Relaxed structures: Fm-3m TaN(100) on F-43m TaRuSb(100)

4 cells of TaN(100) on 2 of TaRuSb(100), with [01-1] along [001]; the film is strained by −1.1% and −1.1% in the plane and +0.8% along its normal. The learned potential PET-MAD placed the film on the substrate, for up to three pairs of terminations. DFT then relaxed up to 6 Å on each side of the interface, with the rest of the substrate held and the rest of the film rigid, and the same atoms of each slab alone.

The interface (24 N, 16 Ru, 16 Sb and 40 Ta atoms), relaxed in r2SCAN+rVV10:
96
Lattice="4.342 4.342 0 -4.342 4.342 0 0 0 50.4" pbc="T T F"
Ru 0 6.51 6.614
Sb 0 0.266 7.629
Sb -0.002 4.067 7.627
Ta -2.034 6.514 7.957
Ta 2.028 6.514 7.957
Ru -2.171 4.342 9.382
Ru 2.17 4.343 9.38
Ta -0.001 0.015 10.87
Ta -0.001 4.331 10.87
Sb -2.167 6.513 10.927
Sb 2.165 6.512 10.927
Ru 0 2.171 12.422
Ru 0 6.513 12.422
Sb 0 0 13.957
Ta -2.171 2.171 13.957
Ta 2.171 2.171 13.957
Sb 0 4.342 13.957
Ru -2.171 4.342 15.493
Ru 2.171 4.342 15.493
Ta 0 0 17.028
Sb -2.171 2.171 17.028
Sb 2.171 2.171 17.028
Ta 0 4.342 17.028
Ru 0 2.171 18.563
Ru 0 6.513 18.563
Sb 0 0 20.098
Ta -2.171 2.171 20.098
Ta 2.171 2.171 20.098
Sb 0 4.342 20.098
Ru -2.171 4.342 21.633
Ru 2.171 4.342 21.633
Ta 0 0 23.168
Sb -2.171 2.171 23.168
Sb 2.171 2.171 23.168
Ta 0 4.342 23.168
Ru 0 2.171 24.703
Ru 0 6.513 24.703
Sb 0 4.344 26.224
Sb 0 8.681 26.206
Ta -2.174 2.174 26.264
Ta 2.174 2.174 26.264
Ru -2.191 4.337 27.773
Ru 2.191 4.337 27.773
Ta 0 0.079 29.214
Ta 0 4.216 29.26
Sb -1.972 6.486 29.422
Sb 1.972 6.486 29.423
Ru 0 2.12 30.685
Ta 0 4.605 32.027
N -0.001 6.644 32.253
N -2.082 4.458 32.458
N 2.081 4.458 32.46
Ta 0.001 0.039 32.586
Ta -2.254 2.311 32.565
Ta 2.253 2.31 32.565
N 0 2.434 32.715
Ta -2.223 4.621 34.616
Ta 2.22 4.621 34.616
Ta -0.002 6.626 34.567
Ta 0 2.301 34.724
N -0.001 0.112 34.849
N -2.169 2.454 34.822
N 2.168 2.453 34.822
N 0 4.483 34.919
N 0.002 6.616 36.822
N 0.002 2.273 36.91
N -2.17 4.647 36.867
N 2.17 4.646 36.868
Ta 0.001 0.08 37.109
Ta -2.193 2.477 37.128
Ta 2.198 2.477 37.128
Ta 0 4.455 37.1
Ta -0.012 2.352 39.106
Ta -2.183 4.523 39.106
Ta 2.159 4.523 39.106
Ta -0.012 6.694 39.106
N -0.02 0.18 39.344
N -2.191 2.351 39.344
N 2.151 2.351 39.344
N -0.02 4.522 39.344
N 0.027 2.372 41.34
N -2.144 4.543 41.34
N 2.198 4.543 41.34
N 0.027 6.714 41.34
Ta 0.028 0.2 41.6
Ta -2.143 2.371 41.6
Ta 2.199 2.371 41.6
Ta 0.028 4.542 41.6
Ta 0 2.352 43.532
Ta -2.171 4.523 43.532
Ta 2.171 4.523 43.532
Ta 0 6.694 43.532
N 0.001 0.183 43.902
N -2.171 2.354 43.902
N 2.171 2.354 43.902
N 0 4.525 43.902

The slab of F-43m TaRuSb(100) alone (16 Ru, 16 Sb and 16 Ta atoms), relaxed in r2SCAN+rVV10:
48
Lattice="4.342 4.342 0 -4.342 4.342 0 0 0 38.4" pbc="T T F"
Ru 0 6.51 7.247
Sb 0 0.266 8.262
Sb -0.002 4.067 8.26
Ta -2.034 6.514 8.59
Ta 2.028 6.514 8.59
Ru -2.171 4.342 10.015
Ru 2.17 4.343 10.013
Ta -0.001 0.015 11.503
Ta -0.001 4.331 11.503
Sb -2.167 6.513 11.56
Sb 2.165 6.512 11.56
Ru 0 2.171 13.055
Ru 0 6.513 13.055
Sb 0 0 14.59
Ta -2.171 2.171 14.59
Ta 2.171 2.171 14.59
Sb 0 4.342 14.59
Ru -2.171 4.342 16.125
Ru 2.171 4.342 16.125
Ta 0 0 17.661
Sb -2.171 2.171 17.661
Sb 2.171 2.171 17.661
Ta 0 4.342 17.661
Ru 0 2.171 19.196
Ru 0 6.513 19.196
Sb 0 0 20.731
Ta -2.171 2.171 20.731
Ta 2.171 2.171 20.731
Sb 0 4.342 20.731
Ru -2.171 4.342 22.266
Ru 2.171 4.342 22.266
Ta 0 0 23.801
Sb -2.171 2.171 23.801
Sb 2.171 2.171 23.801
Ta 0 4.342 23.801
Ru 0 2.171 25.336
Ru 0 6.513 25.336
Sb 0.001 4.346 26.84
Sb 0.001 8.681 26.84
Ta -2.164 6.513 26.902
Ta 2.165 6.513 26.902
Ru -2.171 4.342 28.372
Ru 2.172 4.342 28.372
Ta 0.001 0.149 29.816
Ta 0.001 4.191 29.815
Sb -1.908 6.512 30.12
Sb 1.91 6.513 30.121
Ru 0.001 2.172 31.146

The strained slab of Fm-3m TaN(100) alone (24 N and 24 Ta atoms), relaxed in r2SCAN+rVV10:
48
Lattice="4.342 4.342 0 -4.342 4.342 0 0 0 25.6" pbc="T T F"
N 0.002 2.206 6.955
N -2.169 4.378 6.953
N 2.173 4.378 6.96
N 0.002 6.548 6.958
Ta 0.004 0.038 7.351
Ta -2.168 2.206 7.351
Ta 2.172 2.203 7.351
Ta 0 4.378 7.351
Ta 0.001 2.209 9.269
Ta -2.169 4.377 9.269
Ta 2.173 4.377 9.27
Ta 0.001 6.551 9.27
N 0.003 0.042 9.525
N -2.169 2.203 9.525
N 2.173 2.203 9.525
N 0.003 4.384 9.525
N 0.009 2.206 11.502
N -2.162 4.384 11.501
N 2.18 4.384 11.503
N 0.009 6.548 11.503
Ta 0.009 0.029 11.828
Ta -2.162 2.22 11.829
Ta 2.18 2.219 11.829
Ta 0.009 4.371 11.828
Ta -0.025 2.201 13.799
Ta -2.196 4.372 13.799
Ta 2.147 4.372 13.799
Ta -0.024 6.543 13.799
N 2.139 2.2 14.037
N -0.032 4.371 14.037
N 4.31 4.371 14.037
N 2.139 6.542 14.037
N 0.015 2.221 16.033
N -2.156 4.392 16.033
N 2.186 4.392 16.033
N 0.015 6.563 16.033
Ta 0.016 0.049 16.293
Ta -2.155 2.22 16.293
Ta 2.187 2.22 16.293
Ta 0.016 4.391 16.293
Ta -0.013 2.201 18.225
Ta -2.184 4.372 18.225
Ta 2.158 4.372 18.225
Ta -0.013 6.543 18.225
N -0.012 0.032 18.595
N -2.183 2.203 18.595
N 2.159 2.203 18.595
N -0.012 4.374 18.595
